Relaxed structures: F-43m CdTe(110) on Pnna GeAsSe(001)

5 cells of CdTe(110) on 3 of GeAsSe(001), with [1-11] along [110]; the film is strained by +4.7% and −1.3% in the plane and −2.0% along its normal. The learned potential PET-MAD placed the film on the substrate, for up to three pairs of terminations. DFT then relaxed up to 6 Å on each side of the interface, with the rest of the substrate held and the rest of the film rigid, and the same atoms of each slab alone.

The interface (48 As, 50 Cd, 48 Ge, 48 Se and 50 Te atoms), relaxed in r2SCAN+rVV10:
244
Lattice="5.0911 10.1889 0 -10.1823 10.1889 0 0 0 60.48" pbc="T T F"
Se -0.352 1.583 7.722
Se -7.282 8.609 7.72
Se -2.191 8.609 7.72
Se 2.9 8.609 7.72
Se -5.443 11.772 7.722
Se -0.352 11.772 7.722
As -2.943 4.232 7.998
As -4.689 5.965 7.997
As 0.402 5.965 7.997
As -8.034 14.42 7.998
As -2.943 14.42 7.998
As -4.689 16.154 7.997
Ge -6.359 10.189 9.204
Ge -1.268 10.189 9.204
Ge 3.823 10.189 9.204
Ge 1.03 2.556 9.396
Ge -3.57 7.64 9.398
Ge 1.521 7.64 9.398
Ge -4.061 12.745 9.396
Ge 1.03 12.745 9.396
Ge -3.57 17.829 9.398
Ge -1.27 5.096 9.601
Ge -6.361 15.285 9.601
Ge -1.27 15.285 9.601
As -4.686 9.315 10.802
As 0.406 9.315 10.802
As -8.037 11.068 10.797
As -2.946 11.068 10.797
As 2.145 11.068 10.797
As -4.686 19.503 10.802
Se -0.373 3.491 11.076
Se -2.166 6.698 11.076
Se 2.925 6.698 11.076
Se -5.464 13.68 11.076
Se -0.373 13.68 11.076
Se -2.166 16.887 11.076
Se -2.91 3.502 13.699
Se -4.726 6.687 13.699
Se 0.365 6.687 13.699
Se -8.002 13.691 13.699
Se -2.91 13.691 13.699
Se -4.726 16.876 13.699
As -0.4 0.873 13.934
As -7.237 9.316 13.934
As -2.146 9.316 13.934
As 2.945 9.316 13.934
As -5.491 11.062 13.934
As -0.4 11.062 13.934
Ge -3.818 5.094 15.185
Ge 1.273 5.094 15.185
Ge -3.818 15.283 15.185
Ge -1.496 2.547 15.36
Ge -6.141 7.642 15.36
Ge -1.05 7.642 15.36
Ge -6.587 12.736 15.36
Ge -1.496 12.736 15.36
Ge -6.141 17.831 15.36
Ge -8.909 10.189 15.536
Ge -3.818 10.189 15.536
Ge 1.273 10.189 15.536
As -0.4 4.222 16.787
As -2.146 5.967 16.787
As 2.945 5.967 16.787
As -5.491 14.411 16.787
As -0.4 14.411 16.787
As -2.146 16.156 16.787
Se -4.726 8.597 17.022
Se 0.365 8.597 17.022
Se -8.002 11.781 17.022
Se -2.91 11.781 17.022
Se 2.181 11.781 17.022
Se -4.726 18.786 17.022
Se -0.365 1.592 19.621
Se -7.272 8.597 19.621
Se -2.181 8.597 19.621
Se 2.91 8.597 19.621
Se -5.456 11.781 19.621
Se -0.365 11.781 19.621
As -2.945 4.222 19.856
As -4.691 5.967 19.856
As 0.4 5.967 19.856
As -8.037 14.411 19.856
As -2.945 14.411 19.856
As -4.691 16.156 19.856
Ge -6.364 10.189 21.107
Ge -1.273 10.189 21.107
Ge 3.818 10.189 21.107
Ge 1.05 2.547 21.282
Ge -3.595 7.642 21.282
Ge 1.496 7.642 21.282
Ge -4.041 12.736 21.282
Ge 1.05 12.736 21.282
Ge -3.595 17.831 21.282
Ge -1.273 5.094 21.458
Ge -6.364 15.283 21.458
Ge -1.273 15.283 21.458
As -4.691 9.316 22.708
As 0.4 9.316 22.708
As -8.037 11.062 22.708
As -2.945 11.062 22.708
As 2.146 11.062 22.708
As -4.691 19.505 22.708
Se -0.365 3.502 22.944
Se -2.181 6.687 22.944
Se 2.91 6.687 22.944
Se -5.456 13.691 22.944
Se -0.365 13.691 22.944
Se -2.181 16.876 22.944
Se -4.703 6.688 25.537
Se 0.355 6.743 25.548
Se -8.009 13.661 25.547
Se -4.721 16.926 25.527
Se -2.912 3.484 25.576
Se -2.912 13.618 25.557
As -7.257 9.352 25.823
As -0.38 0.87 25.853
As -2.153 9.331 25.878
As 2.941 9.346 25.859
As -5.481 11.062 25.854
As -0.395 11.057 25.888
Ge -3.82 5.095 27.037
Ge 1.28 5.118 26.983
Ge -3.832 15.275 26.956
Ge -1.481 2.562 27.241
Ge -6.151 7.634 27.171
Ge -6.597 12.751 27.234
Ge -6.123 17.837 27.227
Ge -1.04 7.641 27.258
Ge -1.52 12.732 27.28
Ge -8.903 10.192 27.476
Ge -3.835 10.182 27.487
Ge 1.286 10.204 27.494
As -0.36 4.255 28.614
As 2.941 5.969 28.605
As -5.475 14.44 28.598
As -0.421 14.447 28.645
As -2.185 16.153 28.561
As -2.141 5.951 28.65
Se -4.816 8.564 28.902
Se 0.361 8.578 28.946
Se -7.981 11.809 28.938
Se 2.238 11.81 28.944
Se -4.737 18.772 28.934
Se -2.894 11.761 28.973
Te -0.38 2.776 32.087
Te -3.37 8.942 32.118
Te 0.629 10.981 32.106
Te -6.476 15.024 32.145
Te -2.39 17.117 32.105
Cd 3.28 10.724 32.836
Cd -7.905 12.751 32.818
Cd -3.804 14.854 32.848
Cd -4.826 6.709 32.854
Cd -0.728 8.707 32.864
Cd -1.049 4.165 34.43
Cd -4.085 10.32 34.449
Te -3.846 4.719 34.532
Cd 3.017 6.235 34.467
Te 0.219 6.723 34.549
Cd -8.169 8.28 34.459
Te 4.295 8.779 34.54
Te -6.893 10.823 34.542
Cd -0.023 12.357 34.455
Te -2.825 12.874 34.535
Te -0.298 2.705 36.776
Cd -4.628 6.279 36.777
Cd -0.556 8.316 36.777
Te -3.353 8.818 36.776
Cd 3.517 10.354 36.777
Te 0.72 10.856 36.776
Cd -7.683 12.392 36.777
Cd -3.61 14.43 36.777
Te -6.407 14.931 36.776
Te -2.334 16.969 36.776
Cd -1.065 4.241 39.04
Te -3.862 4.742 39.039
Cd 3.008 6.279 39.04
Te 0.211 6.78 39.039
Cd -8.192 8.316 39.04
Te 4.284 8.818 39.039
Cd -4.119 10.354 39.04
Te -6.916 10.856 39.039
Cd -0.046 12.392 39.04
Te -2.843 12.893 39.039
Te -0.298 2.705 41.301
Cd -4.628 6.279 41.302
Cd -0.556 8.316 41.302
Te -3.353 8.818 41.301
Cd 3.517 10.354 41.302
Te 0.72 10.856 41.301
Cd -7.683 12.392 41.302
Cd -3.61 14.43 41.302
Te -6.407 14.931 41.301
Te -2.334 16.969 41.301
Cd -1.065 4.241 43.564
Te -3.862 4.742 43.563
Cd 3.008 6.279 43.564
Te 0.211 6.78 43.563
Cd -8.192 8.316 43.564
Te 4.284 8.818 43.563
Cd -4.119 10.354 43.564
Te -6.916 10.856 43.563
Cd -0.046 12.392 43.564
Te -2.843 12.893 43.563
Te -0.298 2.705 45.826
Cd -4.628 6.279 45.827
Cd -0.556 8.316 45.827
Te -3.353 8.818 45.826
Cd 3.517 10.354 45.827
Te 0.72 10.856 45.826
Cd -7.683 12.392 45.827
Cd -3.61 14.43 45.827
Te -6.407 14.931 45.826
Te -2.334 16.969 45.826
Cd -1.065 4.241 48.089
Te -3.862 4.742 48.088
Cd 3.008 6.279 48.089
Te 0.211 6.78 48.088
Cd -8.192 8.316 48.089
Te 4.284 8.818 48.088
Cd -4.119 10.354 48.089
Te -6.916 10.856 48.088
Cd -0.046 12.392 48.089
Te -2.843 12.893 48.088
Te -0.285 2.664 50.314
Te -3.34 8.777 50.314
Te 0.733 10.815 50.314
Te -6.395 14.891 50.314
Te -2.322 16.928 50.314
Cd -4.61 6.23 50.427
Cd -0.537 8.268 50.427
Cd 3.536 10.306 50.427
Cd -7.665 12.343 50.427
Cd -3.592 14.381 50.427
Cd -1.289 4.667 51.959
Cd 2.784 6.704 51.959
Cd -8.416 8.742 51.959
Cd -4.344 10.78 51.959
Cd -0.271 12.818 51.959
Te -3.927 4.851 52.773
Te 0.146 6.889 52.773
Te 4.219 8.927 52.773
Te -6.982 10.964 52.773
Te -2.909 13.002 52.773

The strained slab of F-43m CdTe(110) alone (50 Cd and 50 Te atoms), relaxed in r2SCAN+rVV10:
100
Lattice="5.0911 10.1889 0 -10.1823 10.1889 0 0 0 34.56" pbc="T T F"
Te -0.354 2.817 6.94
Te -3.409 8.93 6.94
Te 0.663 10.968 6.94
Te -6.464 15.044 6.941
Te -2.391 17.081 6.941
Cd -4.844 6.708 7.756
Cd -0.77 8.745 7.755
Cd 3.302 10.783 7.756
Cd -7.899 12.82 7.756
Cd -3.826 14.859 7.756
Cd -1.039 4.197 9.286
Cd 3.034 6.235 9.286
Cd -8.166 8.273 9.286
Cd -4.093 10.31 9.286
Cd -0.02 12.348 9.286
Te -3.841 4.705 9.4
Te 0.232 6.742 9.4
Te 4.305 8.78 9.4
Te -6.895 10.818 9.401
Te -2.822 12.856 9.4
Te -0.289 2.708 11.623
Cd -4.62 6.282 11.624
Cd -0.547 8.32 11.624
Te -3.344 8.821 11.623
Cd 3.526 10.358 11.624
Te 0.729 10.859 11.623
Cd -7.674 12.395 11.624
Cd -3.602 14.433 11.624
Te -6.398 14.935 11.623
Te -2.325 16.972 11.623
Cd -1.056 4.244 13.886
Te -3.853 4.746 13.885
Cd 3.017 6.282 13.886
Te 0.22 6.784 13.885
Cd -8.184 8.32 13.886
Te 4.293 8.821 13.885
Cd -4.111 10.358 13.886
Te -6.907 10.859 13.885
Cd -0.038 12.395 13.886
Te -2.835 12.897 13.885
Te -0.289 2.708 16.147
Cd -4.62 6.282 16.148
Cd -0.547 8.32 16.148
Te -3.344 8.821 16.147
Cd 3.526 10.358 16.148
Te 0.729 10.859 16.147
Cd -7.674 12.395 16.148
Cd -3.602 14.433 16.148
Te -6.398 14.935 16.147
Te -2.325 16.972 16.147
Cd -1.056 4.244 18.411
Te -3.853 4.746 18.41
Cd 3.017 6.282 18.411
Te 0.22 6.784 18.41
Cd -8.184 8.32 18.411
Te 4.293 8.821 18.41
Cd -4.111 10.358 18.411
Te -6.907 10.859 18.41
Cd -0.038 12.395 18.411
Te -2.835 12.897 18.41
Te -0.289 2.708 20.672
Cd -4.62 6.282 20.673
Cd -0.547 8.32 20.673
Te -3.344 8.821 20.672
Cd 3.526 10.358 20.673
Te 0.729 10.859 20.672
Cd -7.674 12.395 20.673
Cd -3.602 14.433 20.673
Te -6.398 14.935 20.672
Te -2.325 16.972 20.672
Cd -1.056 4.244 22.935
Te -3.853 4.746 22.934
Cd 3.017 6.282 22.935
Te 0.22 6.784 22.934
Cd -8.184 8.32 22.935
Te 4.293 8.821 22.934
Cd -4.111 10.358 22.935
Te -6.907 10.859 22.934
Cd -0.038 12.395 22.935
Te -2.835 12.897 22.934
Te -0.277 2.667 25.16
Te -3.331 8.781 25.16
Te 0.742 10.819 25.16
Te -6.386 14.894 25.16
Te -2.313 16.932 25.16
Cd -4.601 6.233 25.273
Cd -0.529 8.271 25.273
Cd 3.544 10.309 25.273
Cd -7.656 12.347 25.273
Cd -3.583 14.384 25.273
Cd -1.28 4.67 26.805
Cd 2.793 6.708 26.805
Cd -8.408 8.745 26.805
Cd -4.335 10.783 26.805
Cd -0.262 12.821 26.805
Te -3.918 4.854 27.62
Te 0.155 6.892 27.62
Te 4.228 8.93 27.62
Te -6.973 10.968 27.62
Te -2.9 13.005 27.62
